Relaxed surfaces of MnPt4 (R-3m)

Miller indices refer to the conventional cell with roughly a = 5.5 Å, c = 67.8 Å. A slab's termination, or an adsorbate's site, needn't be the most stable one. Unless it was free, the lattice is the bulk crystal's, which may come from another functional.

A (0001) slab (16 Mn and 64 Pt atoms), relaxed in RPBE:
80
Lattice="5.6037 0 0 -2.8019 4.853 0 0 0 57.7893" pbc="T T F"
Pt 0 3.235 7.115
Pt 1.41 0.814 7.189
Pt 4.194 0.814 7.189
Pt 2.802 3.225 7.189
Mn 2.802 1.618 9.429
Pt 0 1.615 9.491
Pt -1.403 4.045 9.491
Pt 1.403 4.045 9.491
Mn 0 0 11.721
Pt 2.802 0 11.744
Pt -1.401 2.427 11.744
Pt 1.401 2.427 11.744
Pt 1.4 0.808 14.009
Pt 4.204 0.808 14.009
Mn 0 3.235 14.029
Pt 2.802 3.237 14.009
Pt 0 1.617 16.293
Mn 2.802 1.618 16.294
Pt -1.402 4.045 16.293
Pt 1.402 4.045 16.293
Mn 0 0 18.574
Pt 2.802 0 18.576
Pt -1.401 2.426 18.576
Pt 1.401 2.426 18.576
Mn 0 3.235 20.846
Pt 1.401 0.809 20.858
Pt 4.202 0.809 20.858
Pt 2.802 3.235 20.858
Pt 0 1.617 23.131
Mn 2.802 1.618 23.141
Pt -1.401 4.044 23.131
Pt 1.401 4.044 23.131
Mn 0 0 25.431
Pt 2.802 0.008 25.394
Pt 1.408 2.422 25.394
Pt 4.196 2.422 25.394
Pt 1.396 0.806 27.704
Pt 4.208 0.806 27.704
Pt 0 3.235 27.731
Pt 2.802 3.242 27.704
Pt 0 1.611 30.085
Pt 2.802 1.618 30.058
Pt -1.406 4.047 30.085
Pt 1.406 4.047 30.085
Mn 0 0 32.358
Pt -1.394 2.431 32.395
Pt 1.394 2.431 32.395
Pt 0 4.845 32.395
Mn 0 3.235 34.648
Pt 1.401 0.809 34.658
Pt 4.203 0.809 34.658
Pt 2.802 3.236 34.658
Pt 0 1.618 36.931
Mn 2.802 1.618 36.943
Pt -1.401 4.044 36.931
Pt 1.401 4.044 36.931
Mn 0 0 39.216
Pt 2.802 0 39.214
Pt -1.401 2.427 39.214
Pt 1.401 2.427 39.214
Pt 1.4 0.808 41.496
Pt 4.204 0.808 41.496
Mn 0 3.235 41.495
Pt 2.802 3.236 41.496
Pt 0 1.616 43.781
Mn 2.802 1.618 43.76
Pt -1.402 4.045 43.781
Pt 1.402 4.045 43.781
Pt 2.802 0 46.045
Pt -1.401 2.426 46.045
Pt 1.401 2.426 46.045
Mn 0 0 46.069
Pt 1.399 0.808 48.298
Pt 4.205 0.808 48.298
Pt 2.802 3.238 48.298
Mn 0 3.235 48.36
Pt 0 1.628 50.6
Pt -1.392 4.039 50.6
Pt 1.392 4.039 50.6
Pt 2.802 1.618 50.674

A (0001) slab with H added as an adsorbate (1 H, 16 Mn and 64 Pt atoms, net moment 0.2 μB), relaxed in RPBE with the first 72 atoms held:
81
Lattice="5.6037 0 0 -2.8019 4.853 0 0 0 57.7893" pbc="T T F"
Pt 1.41 0.814 5.939
Pt 4.194 0.814 5.939
Pt 0 3.235 5.865
Pt 2.802 3.225 5.939
Pt 0 1.615 8.241
Mn 2.802 1.618 8.179
Pt -1.403 4.045 8.241
Pt 1.403 4.045 8.241
Mn 0 0 10.471
Pt 2.802 0 10.494
Pt -1.401 2.427 10.494
Pt 1.401 2.427 10.494
Pt 1.4 0.808 12.759
Pt 4.204 0.808 12.759
Mn 0 3.235 12.779
Pt 2.802 3.237 12.759
Pt 0 1.617 15.043
Mn 2.802 1.618 15.044
Pt -1.402 4.045 15.043
Pt 1.402 4.045 15.043
Mn 0 0 17.324
Pt 2.802 0 17.326
Pt -1.401 2.426 17.326
Pt 1.401 2.426 17.326
Pt 1.401 0.809 19.608
Pt 4.202 0.809 19.608
Mn 0 3.235 19.596
Pt 2.802 3.235 19.608
Pt 0 1.617 21.881
Mn 2.802 1.618 21.891
Pt -1.401 4.044 21.881
Pt 1.401 4.044 21.881
Pt 2.802 0.008 24.144
Pt 1.408 2.422 24.144
Pt 4.196 2.422 24.144
Mn 0 0 24.181
Pt 1.396 0.806 26.454
Pt 4.208 0.806 26.454
Pt 0 3.235 26.481
Pt 2.802 3.242 26.454
Pt 0 1.611 28.835
Pt 2.802 1.618 28.808
Pt -1.406 4.047 28.835
Pt 1.406 4.047 28.835
Mn 0 0 31.108
Pt -1.394 2.431 31.145
Pt 1.394 2.431 31.145
Pt 0 4.845 31.145
Pt 1.401 0.809 33.408
Pt 4.203 0.809 33.408
Mn 0 3.235 33.398
Pt 2.802 3.236 33.408
Pt 0 1.618 35.681
Mn 2.802 1.618 35.693
Pt -1.401 4.044 35.681
Pt 1.401 4.044 35.681
Mn 0 0 37.966
Pt 2.802 0 37.964
Pt -1.401 2.427 37.964
Pt 1.401 2.427 37.964
Pt 1.4 0.808 40.246
Pt 4.204 0.808 40.246
Mn 0 3.235 40.245
Pt 2.802 3.236 40.246
Pt 0 1.616 42.531
Mn 2.802 1.618 42.51
Pt -1.402 4.045 42.531
Pt 1.402 4.045 42.531
Mn 0 0 44.819
Pt 2.802 0 44.795
Pt -1.401 2.426 44.795
Pt 1.401 2.426 44.795
Pt 1.397 0.806 47.05
Pt 4.207 0.806 47.05
Mn 0 3.242 47.113
Pt 2.802 3.232 47.07
Pt 0 1.655 49.356
Pt -1.415 4.049 49.414
Pt 1.415 4.049 49.414
Pt 2.802 1.678 49.459
H 2.802 0.094 50.317

A (0001) slab with H added as an adsorbate (1 H, 16 Mn and 64 Pt atoms, net moment 0.1 μB), relaxed in RPBE with the first 72 atoms held:
81
Lattice="5.6037 0 0 -2.8019 4.853 0 0 0 57.7893" pbc="T T F"
Pt 1.41 0.814 5.939
Pt 4.194 0.814 5.939
Pt 0 3.235 5.865
Pt 2.802 3.225 5.939
Pt 0 1.615 8.241
Mn 2.802 1.618 8.179
Pt -1.403 4.045 8.241
Pt 1.403 4.045 8.241
Mn 0 0 10.471
Pt 2.802 0 10.494
Pt -1.401 2.427 10.494
Pt 1.401 2.427 10.494
Pt 1.4 0.808 12.759
Pt 4.204 0.808 12.759
Mn 0 3.235 12.779
Pt 2.802 3.237 12.759
Pt 0 1.617 15.043
Mn 2.802 1.618 15.044
Pt -1.402 4.045 15.043
Pt 1.402 4.045 15.043
Mn 0 0 17.324
Pt 2.802 0 17.326
Pt -1.401 2.426 17.326
Pt 1.401 2.426 17.326
Pt 1.401 0.809 19.608
Pt 4.202 0.809 19.608
Mn 0 3.235 19.596
Pt 2.802 3.235 19.608
Pt 0 1.617 21.881
Mn 2.802 1.618 21.891
Pt -1.401 4.044 21.881
Pt 1.401 4.044 21.881
Pt 2.802 0.008 24.144
Pt 1.408 2.422 24.144
Pt 4.196 2.422 24.144
Mn 0 0 24.181
Pt 1.396 0.806 26.454
Pt 4.208 0.806 26.454
Pt 0 3.235 26.481
Pt 2.802 3.242 26.454
Pt 0 1.611 28.835
Pt 2.802 1.618 28.808
Pt -1.406 4.047 28.835
Pt 1.406 4.047 28.835
Mn 0 0 31.108
Pt -1.394 2.431 31.145
Pt 1.394 2.431 31.145
Pt 0 4.845 31.145
Pt 1.401 0.809 33.408
Pt 4.203 0.809 33.408
Mn 0 3.235 33.398
Pt 2.802 3.236 33.408
Pt 0 1.618 35.681
Mn 2.802 1.618 35.693
Pt -1.401 4.044 35.681
Pt 1.401 4.044 35.681
Mn 0 0 37.966
Pt 2.802 0 37.964
Pt -1.401 2.427 37.964
Pt 1.401 2.427 37.964
Pt 1.4 0.808 40.246
Pt 4.204 0.808 40.246
Mn 0 3.235 40.245
Pt 2.802 3.236 40.246
Pt 0 1.616 42.531
Mn 2.802 1.618 42.51
Pt -1.402 4.045 42.531
Pt 1.402 4.045 42.531
Mn 0 0 44.819
Pt 2.802 0 44.795
Pt -1.401 2.426 44.795
Pt 1.401 2.426 44.795
Pt 1.394 0.805 47.054
Pt 4.202 0.806 47.053
Mn -0.004 3.233 47.107
Pt 2.799 3.236 47.053
Pt -0.035 1.634 49.419
Pt -1.404 4.006 49.419
Pt 1.385 4.035 49.356
Pt 2.819 1.627 49.467
H 1.477 0.853 50.313

A (0001) slab with H added as an adsorbate (1 H, 16 Mn and 64 Pt atoms, net moment 0.1 μB), relaxed in RPBE with the first 72 atoms held:
81
Lattice="5.6037 0 0 -2.8019 4.853 0 0 0 57.7893" pbc="T T F"
Pt 1.41 0.814 5.939
Pt 4.194 0.814 5.939
Pt 0 3.235 5.865
Pt 2.802 3.225 5.939
Pt 0 1.615 8.241
Mn 2.802 1.618 8.179
Pt -1.403 4.045 8.241
Pt 1.403 4.045 8.241
Mn 0 0 10.471
Pt 2.802 0 10.494
Pt -1.401 2.427 10.494
Pt 1.401 2.427 10.494
Pt 1.4 0.808 12.759
Pt 4.204 0.808 12.759
Mn 0 3.235 12.779
Pt 2.802 3.237 12.759
Pt 0 1.617 15.043
Mn 2.802 1.618 15.044
Pt -1.402 4.045 15.043
Pt 1.402 4.045 15.043
Mn 0 0 17.324
Pt 2.802 0 17.326
Pt -1.401 2.426 17.326
Pt 1.401 2.426 17.326
Pt 1.401 0.809 19.608
Pt 4.202 0.809 19.608
Mn 0 3.235 19.596
Pt 2.802 3.235 19.608
Pt 0 1.617 21.881
Mn 2.802 1.618 21.891
Pt -1.401 4.044 21.881
Pt 1.401 4.044 21.881
Pt 2.802 0.008 24.144
Pt 1.408 2.422 24.144
Pt 4.196 2.422 24.144
Mn 0 0 24.181
Pt 1.396 0.806 26.454
Pt 4.208 0.806 26.454
Pt 0 3.235 26.481
Pt 2.802 3.242 26.454
Pt 0 1.611 28.835
Pt 2.802 1.618 28.808
Pt -1.406 4.047 28.835
Pt 1.406 4.047 28.835
Mn 0 0 31.108
Pt -1.394 2.431 31.145
Pt 1.394 2.431 31.145
Pt 0 4.845 31.145
Pt 1.401 0.809 33.408
Pt 4.203 0.809 33.408
Mn 0 3.235 33.398
Pt 2.802 3.236 33.408
Pt 0 1.618 35.681
Mn 2.802 1.618 35.693
Pt -1.401 4.044 35.681
Pt 1.401 4.044 35.681
Mn 0 0 37.966
Pt 2.802 0 37.964
Pt -1.401 2.427 37.964
Pt 1.401 2.427 37.964
Pt 1.4 0.808 40.246
Pt 4.204 0.808 40.246
Mn 0 3.235 40.245
Pt 2.802 3.236 40.246
Pt 0 1.616 42.531
Mn 2.802 1.618 42.51
Pt -1.402 4.045 42.531
Pt 1.402 4.045 42.531
Mn 0 0 44.819
Pt 2.802 0 44.795
Pt -1.401 2.426 44.795
Pt 1.401 2.426 44.795
Pt 1.4 0.808 47.05
Pt 4.204 0.808 47.05
Mn 0 3.235 47.132
Pt 2.802 3.237 47.05
Pt 0 1.591 49.426
Pt 2.802 1.618 49.393
Pt -1.424 4.057 49.426
Pt 1.424 4.057 49.426
H 0 3.235 50.286
